Relaxed point defects in BGa2As3 (Cc)

Each is one defect in a periodic cell, named by the atoms that it adds and removes. Nearby atoms may have rearranged, and its site needn't be the most stable one. Unless it was free, the lattice is the bulk crystal's, which may come from another functional.

One interstitial H atom (As24B8Ga16H, charge +1), loosely relaxed in r2SCAN:
49
Lattice="-5.4155 -5.7244 6.1242 5.4155 -5.7244 -6.1242 7.7028 -5.7244 6.2308" pbc="T T T"
Ga 7.651 -8.612 -2.97
B 4.382 -6.561 -3.02
As 3.38 -8.291 -2.36
As 6.357 -6.653 -2.356
As 3.352 -4.947 -2.09
B -0.006 -10.562 0.03
Ga 3.312 -8.519 0.032
B 6.669 -10.528 0.105
Ga 0.03 -6.705 0.057
Ga 6.553 -6.708 0.061
B 3.317 -4.888 0.051
H 4.375 -11.993 0.658
As 1.974 -10.447 0.701
As 5.281 -4.766 0.732
As 8.637 -10.449 0.762
As 5.595 -8.842 0.757
As 2.252 -3.218 0.757
As 2.29 -6.494 0.999
As 5.815 -12.169 1.131
As 12.106 -12.192 1.064
Ga 2.229 -10.439 3.134
Ga -1.053 -8.654 3.09
Ga -1.042 -4.686 3.113
B 5.575 -12.265 3.248
Ga 8.797 -10.412 3.187
Ga 5.508 -8.614 3.155
B 2.258 -6.56 3.153
Ga 5.493 -4.702 3.156
As -2.354 -6.661 3.649
As 4.536 -14.004 3.821
As 1.237 -8.291 3.787
As 7.798 -8.287 3.847
As 4.232 -6.654 3.812
As 7.558 -12.371 3.872
As 4.501 -10.646 4.097
As 1.226 -4.938 4.077
Ga -2.62 -6.809 5.992
Ga 4.445 -14.191 6.22
B 4.442 -10.576 6.246
Ga 1.163 -8.565 6.173
Ga 4.433 -6.71 6.231
Ga 7.665 -8.522 6.251
As 6.718 -14.548 6.923
As 6.426 -10.495 6.913
As 3.447 -8.837 6.911
As 3.387 -12.184 7.136
B 3.353 -12.274 9.278
Ga 3.371 -8.634 9.311
As 2.336 -10.656 10.231

One interstitial H atom (As24B8Ga16H, charge -1), loosely relaxed in r2SCAN:
49
Lattice="-5.4155 -5.7244 6.1242 5.4155 -5.7244 -6.1242 7.7028 -5.7244 6.2308" pbc="T T T"
B 4.338 -6.536 -3.006
As 3.338 -8.272 -2.352
As 6.327 -6.639 -2.362
As 3.322 -4.896 -2.088
B 6.575 -10.546 0.085
Ga 3.248 -8.471 0.05
Ga 6.527 -6.693 0.06
B 3.264 -4.827 0.076
As 2.095 -10.486 0.729
As 8.553 -10.426 0.742
As 5.543 -8.821 0.735
As 5.26 -4.741 0.721
As 2.275 -3.086 0.725
As 5.602 -12.197 1.012
As 2.214 -6.447 0.987
As 12.049 -12.207 1.079
Ga -1.117 -8.561 3.033
Ga 2.187 -10.403 3.138
Ga 5.477 -8.619 3.135
B 2.217 -6.547 3.142
Ga -1.105 -4.691 3.093
Ga 2.203 -2.886 3.122
B 5.515 -12.281 3.163
Ga 8.753 -10.439 3.174
Ga 5.475 -4.689 3.151
As 4.499 -14.005 3.829
As 1.186 -8.271 3.793
As 7.765 -8.303 3.821
As -2.381 -6.632 3.758
As 4.2 -6.645 3.796
As 7.482 -12.378 3.863
As 4.464 -10.648 4.079
As 1.176 -4.918 4.056
H -4.42 -6.583 5.57
B -4.991 -5.572 5.927
B 4.428 -10.561 6.234
Ga 1.151 -8.511 6.189
Ga -2.064 -6.697 6.197
Ga 4.38 -6.672 6.226
Ga 4.468 -14.178 6.252
Ga 7.609 -12.481 6.318
Ga 7.648 -8.523 6.251
As 6.707 -14.631 6.913
As 6.4 -10.486 6.9
As 3.43 -8.831 6.897
As 3.377 -12.186 7.108
B 3.355 -12.291 9.23
Ga 3.327 -8.624 9.308
As 2.345 -10.708 10.166

One interstitial H atom (As24B8Ga16H, atomic moments summing to 0.5 μB), loosely relaxed in r2SCAN:
49
Lattice="-5.4155 -5.7244 6.1242 5.4155 -5.7244 -6.1242 7.7028 -5.7244 6.2308" pbc="T T T"
B 4.368 -6.555 -3.02
As 6.346 -6.647 -2.366
As 3.378 -8.292 -2.35
As 3.345 -4.936 -2.08
B -0.008 -10.549 0.036
Ga 3.297 -8.53 0.049
Ga 6.521 -6.696 0.047
B 6.683 -10.531 0.123
Ga 0.06 -6.698 0.08
B 3.307 -4.862 0.069
As 1.959 -10.463 0.688
As 5.588 -8.846 0.748
As 5.279 -4.73 0.728
As 2.206 -3.205 0.743
As 8.646 -10.426 0.763
As 2.311 -6.486 1.02
As 12.102 -12.183 1.062
As 5.934 -12.178 1.172
Ga 2.22 -10.427 3.116
Ga -1.073 -8.624 3.102
Ga 5.496 -8.622 3.146
Ga -1.061 -4.708 3.118
Ga 2.22 -2.893 3.136
Ga 8.791 -10.41 3.19
B 2.26 -6.556 3.168
Ga 5.485 -4.684 3.153
B 5.596 -12.263 3.252
As -2.414 -6.655 3.654
As 4.524 -13.99 3.817
As 1.228 -8.282 3.81
As 7.78 -8.282 3.841
As 4.238 -6.648 3.818
As 7.566 -12.37 3.902
As 4.494 -10.654 4.096
As 1.215 -4.938 4.091
Ga -2.529 -6.795 6.011
Ga 4.448 -14.174 6.221
B 4.443 -10.587 6.245
Ga 1.215 -8.539 6.208
Ga 7.649 -8.522 6.245
Ga 4.436 -6.693 6.239
H -0.98 -6.552 6.602
As 6.719 -14.535 6.931
As 6.418 -10.502 6.915
As 3.486 -8.842 6.912
As 3.348 -12.176 7.117
B 3.324 -12.268 9.254
Ga 3.372 -8.628 9.313
As 2.326 -10.649 10.231
